Relaxed structures from a DFT study of MoCp(NO) adsorbed on Mo(321)

They can include metastable forms and reference structures, such as a clean host or a free molecule. Learned potentials proposed many of the starting structures, and made any amorphous part.

A slab (C5H5Mo67NO), relaxed in rev-vdW-DF2 with the first 30 atoms held:
79
Lattice="9.9571 0 0 -1.9914 11.1768 0 0 0 25" pbc="T T F"
Mo 0 0 6
Mo 7.966 1.863 6
Mo 5.974 3.726 6
Mo 3.983 5.588 6
Mo 1.991 7.451 6
Mo 0 9.314 6
Mo 2.987 0.532 6.841
Mo 0.996 2.395 6.841
Mo 8.961 4.258 6.841
Mo 6.97 6.121 6.841
Mo 4.978 7.983 6.841
Mo 2.987 9.846 6.841
Mo 5.974 1.065 7.683
Mo 3.983 2.927 7.683
Mo 1.991 4.79 7.683
Mo 0 6.653 7.683
Mo 7.966 8.516 7.683
Mo 5.974 10.379 7.683
Mo 8.961 1.597 8.525
Mo 6.97 3.46 8.525
Mo 4.978 5.322 8.525
Mo 2.987 7.185 8.525
Mo 0.996 9.048 8.525
Mo -0.996 10.911 8.525
Mo 3.983 0.266 9.366
Mo 1.991 2.129 9.366
Mo 0 3.992 9.366
Mo 7.966 5.854 9.366
Mo 5.974 7.717 9.366
Mo 3.983 9.58 9.366
Mo 6.98 0.795 10.224
Mo 4.997 2.653 10.226
Mo 3.011 4.524 10.217
Mo 1.02 6.375 10.213
Mo -0.981 8.251 10.195
Mo 6.978 10.113 10.221
Mo 4.036 6.882 11.049
Mo 0.02 10.643 11.036
Mo 0.021 1.315 11.063
Mo 8.005 3.171 11.069
Mo 6.025 5.026 11.079
Mo 2.026 8.767 11.06
Mo 2.983 1.86 11.87
Mo 1.022 3.713 11.907
Mo -0.968 5.568 11.905
Mo 6.989 7.45 11.87
Mo 5.026 9.327 11.907
Mo 2.992 11.172 11.957
Mo 0.002 7.996 12.67
Mo 7.974 9.867 12.735
Mo 7.971 0.556 12.802
Mo 5.975 2.37 12.75
Mo 4.011 4.229 12.778
Mo 2.025 6.093 12.829
Mo 0.991 1.095 13.482
Mo 8.923 2.934 13.494
Mo 7.004 4.821 13.492
Mo 5.029 6.639 13.482
Mo 3.051 8.397 13.457
Mo 0.957 10.411 13.557
Mo 8.042 7.28 14.245
Mo 5.941 9.045 14.215
Mo 1.97 3.438 14.272
Mo 0.086 5.285 14.289
Mo 3.932 1.715 14.37
Mo 3.749 10.775 14.426
N 2.161 9.496 14.93
Mo 0.857 7.9 15.139
O 5.013 0.947 15.703
H -0.258 5.253 16.497
H 7.961 7.353 16.473
C 0.047 6.325 16.577
C -0.882 7.443 16.551
C -0.196 8.575 17.119
C 1.278 6.786 17.179
H -0.607 9.576 17.223
H 2.167 6.183 17.345
C 1.109 8.156 17.502
H 1.882 8.811 17.898

A slab (C5H5Mo67NO), relaxed in rev-vdW-DF2 with the first 30 atoms held:
79
Lattice="9.9571 0 0 -1.9914 11.1768 0 0 0 25" pbc="T T F"
Mo 0 0 6
Mo 7.966 1.863 6
Mo 5.974 3.726 6
Mo 3.983 5.588 6
Mo 1.991 7.451 6
Mo 0 9.314 6
Mo 2.987 0.532 6.841
Mo 0.996 2.395 6.841
Mo 8.961 4.258 6.841
Mo 6.97 6.121 6.841
Mo 4.978 7.983 6.841
Mo 2.987 9.846 6.841
Mo 5.974 1.065 7.683
Mo 3.983 2.927 7.683
Mo 1.991 4.79 7.683
Mo 0 6.653 7.683
Mo 7.966 8.516 7.683
Mo 5.974 10.379 7.683
Mo 8.961 1.597 8.525
Mo 6.97 3.46 8.525
Mo 4.978 5.322 8.525
Mo 2.987 7.185 8.525
Mo 0.996 9.048 8.525
Mo -0.996 10.911 8.525
Mo 3.983 0.266 9.366
Mo 1.991 2.129 9.366
Mo 0 3.992 9.366
Mo 7.966 5.854 9.366
Mo 5.974 7.717 9.366
Mo 3.983 9.58 9.366
Mo 6.986 0.804 10.207
Mo 5.002 2.662 10.215
Mo 2.995 4.528 10.232
Mo 1.021 6.378 10.211
Mo -0.98 8.248 10.19
Mo 6.992 10.107 10.216
Mo 0.052 1.31 11.052
Mo 8.008 3.175 11.069
Mo 6.011 5.039 11.071
Mo 4.019 6.9 11.078
Mo 2.031 8.744 11.078
Mo 0.046 10.617 11.065
Mo 3.031 1.827 11.884
Mo 1.02 3.728 11.938
Mo -0.986 5.593 11.888
Mo 6.982 7.454 11.891
Mo 5.023 9.315 11.881
Mo 3.024 11.151 11.914
Mo -0.028 7.982 12.684
Mo 7.971 9.854 12.728
Mo 7.985 0.536 12.758
Mo 5.996 2.396 12.767
Mo 4.028 4.213 12.772
Mo 2.063 6.1 12.924
Mo 0.997 1.086 13.469
Mo 8.933 2.896 13.463
Mo 6.975 4.862 13.487
Mo 5.005 6.692 13.484
Mo 3.01 8.567 13.533
Mo 0.967 10.351 13.566
Mo 3.974 1.566 14.214
Mo 5.95 9.056 14.198
Mo 3.984 10.888 14.238
Mo 2.035 3.385 14.264
Mo -0.193 5.303 14.32
Mo 8.06 7.276 14.333
N 1.725 5.969 14.968
Mo 0.818 7.752 15.18
O 1.453 4.779 15.709
H -0.066 10.624 15.948
H 8.044 8.669 16.319
C 0.142 9.626 16.351
C -0.827 8.565 16.512
C 1.359 9.199 16.973
H 2.28 9.774 17.019
C -0.195 7.514 17.267
C 1.148 7.907 17.524
H -0.665 6.585 17.581
H 1.901 7.295 18.016

A slab (C5H5Mo67NO), relaxed in rev-vdW-DF2 with the first 30 atoms held:
79
Lattice="9.9571 0 0 -1.9914 11.1768 0 0 0 25" pbc="T T F"
Mo 0 0 6
Mo 7.966 1.863 6
Mo 5.974 3.726 6
Mo 3.983 5.588 6
Mo 1.991 7.451 6
Mo 0 9.314 6
Mo 2.987 0.532 6.841
Mo 0.996 2.395 6.841
Mo 8.961 4.258 6.841
Mo 6.97 6.121 6.841
Mo 4.978 7.983 6.841
Mo 2.987 9.846 6.841
Mo 5.974 1.065 7.683
Mo 3.983 2.927 7.683
Mo 1.991 4.79 7.683
Mo 0 6.653 7.683
Mo 7.966 8.516 7.683
Mo 5.974 10.379 7.683
Mo 8.961 1.597 8.525
Mo 6.97 3.46 8.525
Mo 4.978 5.322 8.525
Mo 2.987 7.185 8.525
Mo 0.996 9.048 8.525
Mo -0.996 10.911 8.525
Mo 3.983 0.266 9.366
Mo 1.991 2.129 9.366
Mo 0 3.992 9.366
Mo 7.966 5.854 9.366
Mo 5.974 7.717 9.366
Mo 3.983 9.58 9.366
Mo 6.993 0.791 10.216
Mo 4.996 2.665 10.203
Mo 3.005 4.52 10.212
Mo 1.003 6.39 10.227
Mo -0.965 8.24 10.213
Mo 6.99 10.11 10.195
Mo 0.047 1.302 11.069
Mo 8.017 3.173 11.062
Mo 6.013 5.031 11.069
Mo 4.022 6.899 11.068
Mo 2.033 8.762 11.083
Mo 0.04 10.614 11.077
Mo 5.027 0 11.879
Mo 3.023 1.836 11.915
Mo 1.023 3.697 11.904
Mo -0.961 5.578 11.932
Mo 6.984 7.438 11.873
Mo 4.999 9.306 11.899
Mo 7.986 0.544 12.728
Mo 7.951 9.842 12.691
Mo 5.99 2.395 12.753
Mo 4.01 4.255 12.76
Mo 2.042 6.082 12.757
Mo 0.07 7.955 12.901
Mo 8.964 2.938 13.475
Mo 6.954 4.759 13.475
Mo 4.933 6.692 13.492
Mo 3.01 8.544 13.491
Mo 1.032 10.414 13.531
Mo 0.978 1.024 13.579
Mo 3.993 1.58 14.238
Mo 1.975 3.439 14.211
Mo 7.738 7.13 14.244
Mo 3.973 10.921 14.196
Mo 0.094 5.299 14.344
Mo 6.046 9.115 14.293
N -0.339 7.558 14.972
Mo -1.034 9.478 15.133
H 0.233 1.261 15.843
O 0.209 6.612 15.855
C 0.404 0.242 16.235
H 6.262 10.606 16.289
C 7.335 10.442 16.482
H 2.563 0.287 16.871
C -0.381 10.941 16.854
C 7.918 9.382 17.253
C -0.663 9.683 17.453
H 7.399 8.493 17.605
H 0.061 9.038 17.947

A slab (C5H5Mo67NO), relaxed in rev-vdW-DF2 with the first 30 atoms held:
79
Lattice="9.9571 0 0 -1.9914 11.1768 0 0 0 25" pbc="T T F"
Mo 0 0 6
Mo 7.966 1.863 6
Mo 5.974 3.726 6
Mo 3.983 5.588 6
Mo 1.991 7.451 6
Mo 0 9.314 6
Mo 2.987 0.532 6.841
Mo 0.996 2.395 6.841
Mo 8.961 4.258 6.841
Mo 6.97 6.121 6.841
Mo 4.978 7.983 6.841
Mo 2.987 9.846 6.841
Mo 5.974 1.065 7.683
Mo 3.983 2.927 7.683
Mo 1.991 4.79 7.683
Mo 0 6.653 7.683
Mo 7.966 8.516 7.683
Mo 5.974 10.379 7.683
Mo 8.961 1.597 8.525
Mo 6.97 3.46 8.525
Mo 4.978 5.322 8.525
Mo 2.987 7.185 8.525
Mo 0.996 9.048 8.525
Mo -0.996 10.911 8.525
Mo 3.983 0.266 9.366
Mo 1.991 2.129 9.366
Mo 0 3.992 9.366
Mo 7.966 5.854 9.366
Mo 5.974 7.717 9.366
Mo 3.983 9.58 9.366
Mo 6.99 0.793 10.214
Mo 5 2.654 10.221
Mo 3.011 4.51 10.212
Mo 1.007 6.38 10.198
Mo -0.982 8.248 10.218
Mo 6.992 10.109 10.217
Mo 2.018 8.766 11.037
Mo 0.041 1.309 11.068
Mo 8.012 3.177 11.072
Mo 6.009 5.043 11.079
Mo 4.017 6.889 11.078
Mo 0.042 10.621 11.057
Mo 3.029 1.836 11.904
Mo 1.026 3.701 11.91
Mo -0.975 5.584 11.856
Mo 7.014 7.45 11.919
Mo 5.01 9.278 11.911
Mo 3.026 11.141 11.907
Mo 1.995 6.107 12.682
Mo 0.016 7.986 12.75
Mo 7.996 0.537 12.75
Mo 6.01 2.393 12.767
Mo 4.03 4.24 12.843
Mo 7.975 9.88 12.79
Mo 0.961 1.04 13.492
Mo 8.973 2.955 13.488
Mo 7.015 4.777 13.488
Mo 0.966 10.4 13.5
Mo 4.981 6.571 13.593
Mo 2.938 8.544 13.59
Mo 3.972 1.542 14.248
Mo 7.998 7.179 14.197
Mo 5.87 9.098 14.231
Mo 3.968 10.963 14.228
Mo 2.074 3.361 14.275
Mo 0.036 5.407 14.255
N 3.81 7.424 15.078
Mo 2.547 5.845 15.294
O 5.147 7.554 15.569
H 1.666 3.075 16.429
C 1.915 4.15 16.62
H -0.165 5.085 16.584
C 0.929 5.214 16.72
C 3.143 4.622 17.221
H 4.068 4.056 17.299
C 1.583 6.329 17.353
H 1.134 7.3 17.548
C 2.922 5.949 17.659
H 3.681 6.606 18.078

A slab (C5H5Mo67NO), relaxed in rev-vdW-DF2 with the first 30 atoms held:
79
Lattice="9.9571 0 0 -1.9914 11.1768 0 0 0 25" pbc="T T F"
Mo 0 0 6
Mo 7.966 1.863 6
Mo 5.974 3.726 6
Mo 3.983 5.588 6
Mo 1.991 7.451 6
Mo 0 9.314 6
Mo 2.987 0.532 6.841
Mo 0.996 2.395 6.841
Mo 8.961 4.258 6.841
Mo 6.97 6.121 6.841
Mo 4.978 7.983 6.841
Mo 2.987 9.846 6.841
Mo 5.974 1.065 7.683
Mo 3.983 2.927 7.683
Mo 1.991 4.79 7.683
Mo 0 6.653 7.683
Mo 7.966 8.516 7.683
Mo 5.974 10.379 7.683
Mo 8.961 1.597 8.525
Mo 6.97 3.46 8.525
Mo 4.978 5.322 8.525
Mo 2.987 7.185 8.525
Mo 0.996 9.048 8.525
Mo -0.996 10.911 8.525
Mo 3.983 0.266 9.366
Mo 1.991 2.129 9.366
Mo 0 3.992 9.366
Mo 7.966 5.854 9.366
Mo 5.974 7.717 9.366
Mo 3.983 9.58 9.366
Mo 6.989 0.789 10.211
Mo 4.992 2.652 10.203
Mo 3.006 4.529 10.214
Mo 1.009 6.388 10.228
Mo -0.979 8.235 10.203
Mo 6.989 10.095 10.201
Mo 7.999 3.165 11.048
Mo 0.045 1.303 11.065
Mo 6.005 5.032 11.063
Mo 4.019 6.925 11.092
Mo 2.03 8.76 11.089
Mo 0.04 10.61 11.063
Mo 3.033 1.863 11.902
Mo 1.027 3.684 11.901
Mo -0.96 5.554 11.905
Mo 7.01 7.424 11.906
Mo 5.021 9.298 11.871
Mo 3.045 11.135 11.896
Mo 7.976 0.517 12.747
Mo 2.032 6.057 12.748
Mo 7.967 9.856 12.71
Mo 5.995 2.39 12.763
Mo 4.011 4.262 12.755
Mo 0.052 7.928 12.856
Mo 8.928 2.932 13.469
Mo 6.928 4.757 13.488
Mo 4.976 6.712 13.51
Mo 1.018 10.528 13.521
Mo 0.955 1.045 13.554
Mo 2.958 8.478 13.689
Mo 3.973 1.63 14.238
Mo 1.955 3.39 14.214
Mo -0.061 5.249 14.247
Mo 4.003 10.892 14.183
Mo 7.95 7.035 14.275
Mo 6.046 9.024 14.259
N 0.884 8.745 14.622
Mo -1.005 9.425 15.117
O 1.949 8.236 15.408
H 9.575 0.767 16.219
H 6.008 9.759 16.356
C 7.121 9.752 16.476
C 7.916 10.954 16.531
C 7.901 8.688 17.071
C -0.788 10.622 17.128
H 2.032 0.132 17.282
H 7.549 7.675 17.261
C -0.797 9.233 17.448
H 0.038 8.672 17.863

A slab (C5H5Mo67NO), relaxed in rev-vdW-DF2 with the first 30 atoms held:
79
Lattice="9.9571 0 0 -1.9914 11.1768 0 0 0 25" pbc="T T F"
Mo 0 0 6
Mo 7.966 1.863 6
Mo 5.974 3.726 6
Mo 3.983 5.588 6
Mo 1.991 7.451 6
Mo 0 9.314 6
Mo 2.987 0.532 6.841
Mo 0.996 2.395 6.841
Mo 8.961 4.258 6.841
Mo 6.97 6.121 6.841
Mo 4.978 7.983 6.841
Mo 2.987 9.846 6.841
Mo 5.974 1.065 7.683
Mo 3.983 2.927 7.683
Mo 1.991 4.79 7.683
Mo 0 6.653 7.683
Mo 7.966 8.516 7.683
Mo 5.974 10.379 7.683
Mo 8.961 1.597 8.525
Mo 6.97 3.46 8.525
Mo 4.978 5.322 8.525
Mo 2.987 7.185 8.525
Mo 0.996 9.048 8.525
Mo -0.996 10.911 8.525
Mo 3.983 0.266 9.366
Mo 1.991 2.129 9.366
Mo 0 3.992 9.366
Mo 7.966 5.854 9.366
Mo 5.974 7.717 9.366
Mo 3.983 9.58 9.366
Mo 6.997 0.787 10.224
Mo 5.006 2.664 10.216
Mo 3.01 4.522 10.2
Mo 0.999 6.39 10.21
Mo -0.97 8.254 10.202
Mo 6.966 10.127 10.2
Mo 0.038 1.3 11.08
Mo 8.022 3.158 11.066
Mo 6.022 5.033 11.061
Mo 4.029 6.899 11.055
Mo 2.038 8.762 11.07
Mo 0.026 10.627 11.067
Mo 5.029 0 11.874
Mo 3.026 1.835 11.896
Mo 1.029 3.693 11.908
Mo -0.965 5.6 11.912
Mo 6.977 7.432 11.861
Mo 4.992 9.312 11.915
Mo 5.977 2.415 12.734
Mo 2.049 6.077 12.716
Mo 7.955 9.8 12.71
Mo 4.008 4.239 12.752
Mo 0.092 7.939 12.846
Mo 7.986 0.574 12.892
Mo 9.036 3.044 13.495
Mo 6.96 4.763 13.475
Mo 4.941 6.671 13.503
Mo 2.995 8.518 13.483
Mo 1.018 10.395 13.499
Mo 0.983 0.989 13.663
Mo 3.939 1.579 14.225
Mo 1.997 3.435 14.218
Mo 7.757 7.124 14.247
Mo 5.975 9.05 14.331
Mo 3.926 10.91 14.277
Mo 0.141 5.387 14.351
N -0.3 7.559 14.945
C 8.989 1.298 15.036
Mo -1.078 9.473 15
C 7.601 0.796 15.307
H 9.081 2.355 15.46
C 0.012 0.334 15.696
H 6.925 1.576 15.694
O 0.336 6.682 15.861
C 5.674 10.65 15.965
C 7.133 10.311 16.07
H 0.618 0.765 16.506
H 5.057 10.445 16.849
H 7.403 9.774 17
